Relaxed crystal structures

KAgBr2 (Cmcm), relaxed in HSEsol:
{"group": "Cmcm", "cell": {"a": 4.404, "b": 14.752, "c": 7.706}, "sites": [["K", "4c", 0, 0.392, 0.25], ["Ag", "4c", 0, 0.1292, 0.25], ["Br", "4a", 0, 0, 0], ["Br", "4c", 0, 0.7258, 0.25]]}

AgCuBr2 (I-42d), relaxed in HSEsol:
{"group": "I-42d", "cell": {"a": 5.966, "c": 11.468}, "sites": [["Cu", "4a", 0, 0, 0], ["Ag", "4b", 0, 0, 0.5], ["Br", "8d", 0.2164, 0.25, 0.125]]}

AgInBr2 (Cmcm), relaxed in HSEsol:
{"group": "Cmcm", "cell": {"a": 4.447, "b": 14.551, "c": 7.59}, "sites": [["In", "4c", 0, 0.3942, 0.25], ["Ag", "4c", 0, 0.1346, 0.25], ["Br", "4a", 0, 0, 0], ["Br", "4c", 0, 0.7283, 0.25]]}

InIBr2 (C2/m), relaxed in HSEsol:
{"group": "C2/m", "cell": {"a": 6.766, "b": 12.277, "c": 7.015, "beta": 105.54}, "sites": [["In", "4g", 0, 0.1675, 0], ["I", "4i", 0.2247, 0, 0.2524], ["Br", "8j", 0.2376, 0.3192, 0.2259]]}

ZrIBr2 (Amm2), relaxed in HSEsol:
{"group": "Amm2", "cell": {"a": 6.384, "b": 12.238, "c": 7.404}, "sites": [["Zr", "4c", 0.233, 0, 0], ["I", "2a", 0, 0, 0.3278], ["I", "2b", 0.5, 0, 0.6795], ["Br", "4d", 0, 0.1551, 0.8535], ["Br", "4e", 0.5, 0.1509, 0.1347]]}

HfIBr2 (Amm2), relaxed in HSEsol:
{"group": "Amm2", "cell": {"a": 6.32, "b": 12.225, "c": 7.402}, "sites": [["Hf", "4c", 0.2336, 0, 0], ["I", "2a", 0, 0, 0.326], ["I", "2b", 0.5, 0, 0.6814], ["Br", "4d", 0, 0.1543, 0.8542], ["Br", "4e", 0.5, 0.1504, 0.1335]]}

HfBr2Cl (Amm2), relaxed in HSEsol:
{"group": "Amm2", "cell": {"a": 6.123, "b": 12.231, "c": 6.828}, "sites": [["Hf", "4c", 0.2376, 0, 0], ["Cl", "2a", 0, 0, 0.2946], ["Cl", "2b", 0.5, 0, 0.715], ["Br", "4d", 0, 0.1545, 0.8376], ["Br", "4e", 0.5, 0.1498, 0.1616]]}

BiSbBr2 (C2/m), relaxed in HSEsol:
{"group": "C2/m", "cell": {"a": 13.892, "b": 4.115, "c": 10.843, "beta": 116.67}, "sites": [["Sb", "4i", 0.3186, 0, -0.005], ["Bi", "4i", 0.458, 0, 0.2948], ["Br", "4i", 0.0681, 0, 0.2237], ["Br", "4i", 0.8451, 0, 0.3662]]}

HfIBr2 (Amm2), relaxed in HSEsol:
{"group": "Amm2", "cell": {"a": 6.304, "b": 12.917, "c": 7.133}, "sites": [["Hf", "4c", 0.2362, 0, 0], ["Br", "2a", 0, 0, 0.3048], ["Br", "2b", 0.5, 0, 0.7061], ["I", "4d", 0, 0.1633, 0.8385], ["Br", "4e", 0.5, 0.1386, 0.1564]]}

HfIBr2 (Amm2), relaxed in HSEsol:
{"group": "Amm2", "cell": {"a": 6.318, "b": 12.759, "c": 7.131}, "sites": [["Hf", "4c", 0.2683, 0, 0], ["Br", "2a", 0, 0, 0.2921], ["Br", "2b", 0.5, 0, 0.6951], ["I", "4d", 0, 0.1589, 0.8362], ["Br", "4e", 0.5, 0.146, 0.1608]]}

ZrIBr2 (C2/m), relaxed in HSEsol:
{"group": "C2/m", "cell": {"a": 6.667, "b": 11.33, "c": 7.143, "beta": 98.09}, "sites": [["Zr", "4g", 0, 0.1419, 0], ["I", "4i", 0.2098, 0, 0.2833], ["Br", "8j", 0.2055, 0.3273, 0.2057]]}

HfBr2Cl (Amm2), relaxed in HSEsol:
{"group": "Amm2", "cell": {"a": 6.126, "b": 11.949, "c": 6.993}, "sites": [["Hf", "4c", 0.2641, 0, 0], ["Br", "2a", 0, 0, 0.3052], ["Br", "2b", 0.5, 0, 0.6866], ["Br", "4d", 0, 0.156, 0.8538], ["Cl", "4e", 0.5, 0.1453, 0.1481]]}

BiSbBr2 (C2/m), relaxed in HSEsol:
{"group": "C2/m", "cell": {"a": 13.685, "b": 4.131, "c": 10.634, "beta": 115.56}, "sites": [["Bi", "4i", 0.3262, 0, -0.005], ["Sb", "4i", 0.4574, 0, 0.2995], ["Br", "4i", 0.0676, 0, 0.229], ["Br", "4i", 0.8433, 0, 0.3619]]}

HfIBr2 (Pm), relaxed in HSEsol:
{"group": "Pm", "cell": {"a": 7.32, "b": 6.304, "c": 7.055, "beta": 119.22}, "sites": [["Hf", "2c", 0, 0.2343, 0], ["I", "1a", 0.3191, 0, -0.0187], ["Br", "1a", -0.0206, 0, 0.2972], ["Br", "1a", 0.7008, 0, 0.6973], ["I", "1b", 0.3129, 0.5, 0.3333], ["Br", "1b", 0.7146, 0.5, 0.0052], ["Br", "1b", -0.0149, 0.5, 0.6966]]}

HfIBr2 (C2/m), relaxed in HSEsol:
{"group": "C2/m", "cell": {"a": 6.632, "b": 11.191, "c": 7.177, "beta": 98.31}, "sites": [["Hf", "4g", 0, 0.1406, 0], ["I", "4i", 0.2115, 0, 0.2841], ["Br", "8j", 0.2067, 0.3276, 0.2029]]}
